Relaxed structures from a DFT study of SiH3SiHSiH3 adsorbed on Si-terminated CoSi2(111) precovered with 16.1 Si per nm²

They can include metastable forms and reference structures, such as a clean host or a free molecule. Learned potentials proposed many of the starting structures, and made any amorphous part.

A slab (Co36H7Si93), relaxed in rev-vdW-DF2 with the first 54 atoms held:
136
Lattice="11.3475 0 0 -5.6737 9.8272 0 0 0 30" pbc="T T F"
Si 0 2.184 6
Si 3.783 2.184 6
Si 7.565 2.184 6
Si -1.891 5.46 6
Si 1.891 5.46 6
Si 5.674 5.46 6
Si -3.782 8.735 6
Si 0 8.735 6
Si 3.783 8.735 6
Co 1.891 1.092 6.772
Co 5.674 1.092 6.772
Co 9.456 1.092 6.772
Co 0 4.368 6.772
Co 3.783 4.368 6.772
Co 7.565 4.368 6.772
Co -1.891 7.643 6.772
Co 1.891 7.643 6.772
Co 5.674 7.643 6.772
Si 0 0 7.544
Si 3.783 0 7.544
Si 7.565 0 7.544
Si -1.891 3.276 7.544
Si 1.891 3.276 7.544
Si 5.674 3.276 7.544
Si -3.783 6.552 7.544
Si 0 6.552 7.544
Si 3.783 6.552 7.544
Si 1.891 1.092 9.088
Si 5.674 1.092 9.088
Si 9.456 1.092 9.088
Si 0 4.368 9.088
Si 3.783 4.368 9.088
Si 7.565 4.368 9.088
Si -1.891 7.643 9.088
Si 1.891 7.643 9.088
Si 5.674 7.643 9.088
Co 0 0 9.861
Co 3.783 0 9.861
Co 7.565 0 9.861
Co -1.891 3.276 9.861
Co 1.891 3.276 9.861
Co 5.674 3.276 9.861
Co -3.783 6.552 9.861
Co 0 6.552 9.861
Co 3.783 6.552 9.861
Si 0 2.184 10.633
Si 3.783 2.184 10.633
Si 7.565 2.184 10.633
Si -1.891 5.46 10.633
Si 1.891 5.46 10.633
Si 5.674 5.46 10.633
Si -3.782 8.735 10.633
Si 0 8.735 10.633
Si 3.783 8.735 10.633
Si -1.859 3.256 12.183
Si 1.923 3.258 12.182
Si 5.706 3.256 12.184
Si -3.749 6.532 12.188
Si 0.033 6.534 12.184
Si 3.813 6.534 12.182
Si -5.644 9.81 12.183
Si -1.858 9.809 12.183
Si 1.923 9.81 12.186
Co 0.027 2.168 12.948
Co 3.811 2.167 12.945
Co -1.863 5.443 12.945
Co 1.919 5.444 12.947
Co 5.702 5.444 12.943
Co -3.755 8.719 12.942
Co 7.593 2.171 12.953
Co 0.027 8.72 12.95
Co 3.81 8.719 12.951
Si 1.913 1.084 13.705
Si 5.696 1.08 13.714
Si 9.478 1.079 13.713
Si 0.027 4.353 13.706
Si 3.801 4.352 13.705
Si 7.587 4.353 13.715
Si -1.866 7.633 13.71
Si 1.913 7.631 13.712
Si 5.692 7.633 13.71
Si 0.023 2.171 15.249
Si 3.806 2.169 15.246
Si -1.846 5.434 15.234
Si 1.916 5.447 15.248
Si 5.674 5.433 15.231
Si -3.757 8.749 15.229
Si 7.59 2.172 15.255
Si 0.023 8.725 15.251
Si 3.804 8.721 15.252
Co 1.913 1.081 16.053
Co 5.696 1.083 16.058
Co 9.479 1.078 16.056
Co 0.025 4.356 16.054
Co 3.804 4.351 16.053
Co 7.585 4.365 16.074
Co -1.873 7.63 16.064
Co 1.91 7.631 16.056
Co 5.701 7.63 16.063
Si -3.762 6.545 16.567
Si -1.868 3.264 16.779
Si 1.911 3.264 16.777
Si 5.689 3.264 16.786
Si 0.019 6.539 16.783
Si 3.8 6.537 16.776
Si -5.652 9.818 16.781
Si -1.871 9.82 16.782
Si 1.91 9.816 16.781
Si 1.912 1.079 18.376
Si 5.696 1.072 18.384
Si 9.476 1.06 18.381
Si 3.8 4.339 18.375
Si 7.579 4.332 18.398
Si 0.03 4.351 18.377
Si -1.866 7.628 18.385
Si 1.905 7.632 18.381
Si 5.691 7.63 18.386
Si -1.859 3.241 19.39
Si 5.682 3.246 19.431
Si 1.912 3.255 19.427
Si -3.764 6.521 19.359
Si 0.026 6.532 19.421
Si 3.789 6.525 19.388
Si -5.65 9.816 19.42
Si -1.871 9.815 19.414
Si 1.91 9.808 19.43
Si -3.676 6.654 21.716
H -2.924 7.925 22.001
H -1.103 4.782 22.244
H 4.762 7.957 22.22
H 8.125 3.578 22.435
H 4.796 5.531 22.512
Si -2.518 4.865 22.714
Si 5.554 6.799 22.73
H -2.529 5.108 24.191
H 5.785 6.977 24.198

A slab (Co36H7Si93), relaxed in rev-vdW-DF2 with the first 54 atoms held:
136
Lattice="11.3475 0 0 -5.6737 9.8272 0 0 0 30" pbc="T T F"
Si 0 2.184 6
Si 3.783 2.184 6
Si 7.565 2.184 6
Si -1.891 5.46 6
Si 1.891 5.46 6
Si 5.674 5.46 6
Si -3.782 8.735 6
Si 0 8.735 6
Si 3.783 8.735 6
Co 1.891 1.092 6.772
Co 5.674 1.092 6.772
Co 9.456 1.092 6.772
Co 0 4.368 6.772
Co 3.783 4.368 6.772
Co 7.565 4.368 6.772
Co -1.891 7.643 6.772
Co 1.891 7.643 6.772
Co 5.674 7.643 6.772
Si 0 0 7.544
Si 3.783 0 7.544
Si 7.565 0 7.544
Si -1.891 3.276 7.544
Si 1.891 3.276 7.544
Si 5.674 3.276 7.544
Si -3.783 6.552 7.544
Si 0 6.552 7.544
Si 3.783 6.552 7.544
Si 1.891 1.092 9.088
Si 5.674 1.092 9.088
Si 9.456 1.092 9.088
Si 0 4.368 9.088
Si 3.783 4.368 9.088
Si 7.565 4.368 9.088
Si -1.891 7.643 9.088
Si 1.891 7.643 9.088
Si 5.674 7.643 9.088
Co 0 0 9.861
Co 3.783 0 9.861
Co 7.565 0 9.861
Co -1.891 3.276 9.861
Co 1.891 3.276 9.861
Co 5.674 3.276 9.861
Co -3.783 6.552 9.861
Co 0 6.552 9.861
Co 3.783 6.552 9.861
Si 0 2.184 10.633
Si 3.783 2.184 10.633
Si 7.565 2.184 10.633
Si -1.891 5.46 10.633
Si 1.891 5.46 10.633
Si 5.674 5.46 10.633
Si -3.782 8.735 10.633
Si 0 8.735 10.633
Si 3.783 8.735 10.633
Si -1.861 3.258 12.183
Si 1.925 3.257 12.188
Si 5.707 3.258 12.184
Si -3.752 6.533 12.186
Si 0.03 6.534 12.183
Si 3.815 6.534 12.183
Si -5.642 9.807 12.183
Si -1.859 9.808 12.183
Si 1.922 9.809 12.181
Co 0.028 2.168 12.942
Co 3.811 2.168 12.944
Co 7.593 2.169 12.947
Co -1.865 5.443 12.95
Co 1.919 5.443 12.944
Co 0.027 8.719 12.947
Co 3.81 8.719 12.947
Co 5.699 5.443 12.953
Co -3.755 8.721 12.951
Si 1.913 1.076 13.711
Si 5.701 1.077 13.705
Si 9.475 1.077 13.705
Si 0.018 4.357 13.709
Si 3.807 4.356 13.714
Si 7.586 4.355 13.714
Si -1.869 7.631 13.712
Si 1.913 7.635 13.705
Si 5.696 7.631 13.713
Si 0 2.156 15.229
Si 3.828 2.157 15.233
Si 7.59 2.172 15.247
Si 1.916 5.471 15.232
Si 0.023 8.722 15.248
Si 3.805 8.722 15.248
Si -1.871 5.445 15.251
Si 5.695 5.447 15.255
Si -3.758 8.722 15.253
Co 1.912 1.086 16.067
Co 5.7 1.08 16.053
Co 9.477 1.078 16.053
Co 3.798 4.348 16.074
Co 0.024 4.353 16.06
Co 7.583 4.354 16.058
Co -1.869 7.629 16.055
Co 1.911 7.632 16.053
Co 5.696 7.633 16.056
Si 1.905 3.265 16.566
Si -1.875 3.263 16.782
Si 5.695 3.261 16.787
Si -3.763 6.54 16.781
Si 0.021 6.541 16.78
Si 3.802 6.544 16.778
Si -5.657 9.817 16.783
Si -1.867 9.816 16.776
Si 1.912 9.815 16.777
Si 1.918 1.072 18.389
Si 5.714 1.084 18.375
Si 9.482 1.078 18.376
Si 0.028 4.357 18.382
Si 3.831 4.361 18.397
Si 7.595 4.36 18.384
Si -1.864 7.622 18.38
Si 1.915 7.639 18.376
Si 5.715 7.639 18.381
Si -1.867 3.261 19.412
Si 1.935 3.266 19.357
Si 5.721 3.261 19.432
Si -3.752 6.541 19.43
Si 0.029 6.545 19.418
Si 3.819 6.559 19.389
Si -5.652 9.816 19.423
Si -1.848 9.806 19.389
Si 1.923 9.817 19.426
Si 1.78 3.277 21.714
H 0.305 3.286 22.002
H 2.123 0.11 22.244
H 2.087 6.444 22.242
H 4.201 5.228 22.437
H 4.208 1.364 22.484
Si 2.735 1.383 22.729
Si 2.734 5.183 22.71
H 2.492 1.512 24.2
H 2.523 5.047 24.186

A slab (Co36H7Si93), relaxed in rev-vdW-DF2 with the first 54 atoms held:
136
Lattice="11.3475 0 0 -5.6737 9.8272 0 0 0 30" pbc="T T F"
Si 0 2.184 6
Si 3.783 2.184 6
Si 7.565 2.184 6
Si -1.891 5.46 6
Si 1.891 5.46 6
Si 5.674 5.46 6
Si -3.782 8.735 6
Si 0 8.735 6
Si 3.783 8.735 6
Co 1.891 1.092 6.772
Co 5.674 1.092 6.772
Co 9.456 1.092 6.772
Co 0 4.368 6.772
Co 3.783 4.368 6.772
Co 7.565 4.368 6.772
Co -1.891 7.643 6.772
Co 1.891 7.643 6.772
Co 5.674 7.643 6.772
Si 0 0 7.544
Si 3.783 0 7.544
Si 7.565 0 7.544
Si -1.891 3.276 7.544
Si 1.891 3.276 7.544
Si 5.674 3.276 7.544
Si -3.783 6.552 7.544
Si 0 6.552 7.544
Si 3.783 6.552 7.544
Si 1.891 1.092 9.088
Si 5.674 1.092 9.088
Si 9.456 1.092 9.088
Si 0 4.368 9.088
Si 3.783 4.368 9.088
Si 7.565 4.368 9.088
Si -1.891 7.643 9.088
Si 1.891 7.643 9.088
Si 5.674 7.643 9.088
Co 0 0 9.861
Co 3.783 0 9.861
Co 7.565 0 9.861
Co -1.891 3.276 9.861
Co 1.891 3.276 9.861
Co 5.674 3.276 9.861
Co -3.783 6.552 9.861
Co 0 6.552 9.861
Co 3.783 6.552 9.861
Si 0 2.184 10.633
Si 3.783 2.184 10.633
Si 7.565 2.184 10.633
Si -1.891 5.46 10.633
Si 1.891 5.46 10.633
Si 5.674 5.46 10.633
Si -3.782 8.735 10.633
Si 0 8.735 10.633
Si 3.783 8.735 10.633
Si -1.859 3.256 12.184
Si 1.923 3.258 12.181
Si 5.705 3.256 12.183
Si -3.749 6.532 12.188
Si 0.033 6.533 12.183
Si 3.813 6.534 12.183
Si -5.643 9.809 12.183
Si -1.858 9.81 12.183
Si 1.922 9.81 12.186
Co 0.027 2.166 12.946
Co 3.811 2.168 12.947
Co -1.863 5.443 12.944
Co 1.919 5.444 12.947
Co 5.703 5.444 12.944
Co -3.754 8.719 12.942
Co 3.81 8.72 12.95
Co 7.592 2.17 12.953
Co 0.026 8.718 12.952
Si 1.914 1.084 13.705
Si 5.696 1.079 13.713
Si 9.478 1.08 13.714
Si 0.026 4.351 13.706
Si 3.801 4.353 13.705
Si 7.587 4.352 13.714
Si -1.867 7.632 13.711
Si 1.913 7.63 13.713
Si 5.692 7.633 13.709
Si 0.023 2.168 15.247
Si 3.806 2.171 15.248
Si -1.845 5.433 15.233
Si 1.914 5.446 15.248
Si 5.676 5.432 15.232
Si -3.758 8.748 15.229
Si 7.586 2.171 15.255
Si 0.024 8.72 15.253
Si 3.805 8.725 15.251
Co 1.913 1.08 16.053
Co 5.694 1.077 16.055
Co 9.477 1.083 16.058
Co 0.023 4.35 16.053
Co 3.803 4.356 16.054
Co 7.59 4.364 16.073
Co -1.876 7.628 16.068
Co 1.915 7.63 16.056
Co 5.699 7.63 16.06
Si -3.766 6.544 16.568
Si -1.868 3.264 16.786
Si 1.912 3.263 16.777
Si 5.69 3.263 16.777
Si 0.022 6.536 16.778
Si 3.803 6.539 16.781
Si -5.654 9.819 16.781
Si -1.874 9.818 16.783
Si 1.911 9.816 16.781
Si 1.916 1.078 18.376
Si 5.699 1.06 18.381
Si 9.478 1.071 18.384
Si 0.028 4.338 18.375
Si 7.596 4.33 18.396
Si 3.798 4.351 18.376
Si -1.86 7.631 18.39
Si 1.924 7.63 18.381
Si 5.698 7.625 18.382
Si -1.854 3.243 19.432
Si 5.686 3.242 19.387
Si 1.916 3.254 19.427
Si -3.751 6.519 19.36
Si 0.04 6.525 19.391
Si 3.803 6.53 19.42
Si -5.648 9.814 19.412
Si -1.869 9.816 19.422
Si 1.916 9.807 19.43
Si 7.502 6.641 21.718
H 6.741 7.904 22.01
H -0.942 7.956 22.225
H 4.94 4.754 22.251
H 7.065 3.557 22.421
H -0.967 5.53 22.515
Si 6.358 4.839 22.711
Si -1.729 6.795 22.735
H 6.379 5.075 24.189
H -1.961 6.971 24.203
